Relaxed crystal structures

RhAl8 (I4/mmm), relaxed in r2SCAN:
{"group": "I4/mmm", "cell": {"a": 8.376, "c": 3.919}, "sites": [["Rh", "2a", 0, 0, 0], ["Al", "8h", 0.3393, 0.3393, 0], ["Al", "8i", 0.3263, 0, 0]]}

ErCr4Al8 (I4/mmm), relaxed in PBEsol:
{"group": "I4/mmm", "cell": {"a": 8.861, "c": 5.021}, "sites": [["Er", "2a", 0, 0, 0], ["Cr", "8f", 0.25, 0.25, 0.25], ["Al", "8i", 0.3421, 0, 0], ["Al", "8j", 0.2789, 0.5, 0]]}

TmAu3Al7 (R-3c), relaxed in r2SCAN:
{"group": "R-3c", "cell": {"a": 8.026, "c": 20.908}, "sites": [["Tm", "6b", 0, 0, 0], ["Au", "18e", 0.3261, 0, 0.25], ["Al", "6a", 0, 0, 0.25], ["Al", "36f", 0.0099, 0.2052, 0.1372]]}

PrCuAl3 (I4mm), relaxed in r2SCAN:
{"group": "I4mm", "cell": {"a": 4.244, "c": 10.603}, "sites": [["Pr", "2a", 0, 0, 0], ["Cu", "2a", 0, 0, 0.3665], ["Al", "2a", 0, 0, 0.5926], ["Al", "4b", 0, 0.5, 0.2507]]}

SmAu3Al7 (R-3c), relaxed in r2SCAN:
{"group": "R-3c", "cell": {"a": 8.086, "c": 21.027}, "sites": [["Sm", "6b", 0, 0, 0], ["Au", "18e", 0.3235, 0, 0.25], ["Al", "6a", 0, 0, 0.25], ["Al", "36f", 0.01, 0.2045, 0.1371]]}

HoCu4Al8 (I4/mmm), relaxed in r2SCAN:
{"group": "I4/mmm", "cell": {"a": 8.729, "c": 5.083}, "sites": [["Ho", "2a", 0, 0, 0], ["Cu", "8f", 0.25, 0.25, 0.25], ["Al", "8i", 0.3481, 0, 0], ["Al", "8j", 0.2812, 0.5, 0]]}

DyAl3 (R-3m), relaxed in r2SCAN:
{"group": "R-3m", "cell": {"a": 6.154, "c": 21.04}, "sites": [["Dy", "3a", 0, 0, 0], ["Dy", "6c", 0, 0, 0.218], ["Al", "9e", 0.5, 0, 0], ["Al", "18h", 0.1468, 0.8532, 0.5564]]}

NdCr4Al8 (I4/mmm), relaxed in r2SCAN:
{"group": "I4/mmm", "cell": {"a": 9.092, "c": 5.212}, "sites": [["Nd", "2a", 0, 0, 0], ["Cr", "8f", 0.25, 0.25, 0.25], ["Al", "8i", 0.3505, 0, 0], ["Al", "8j", 0.2724, 0.5, 0]]}
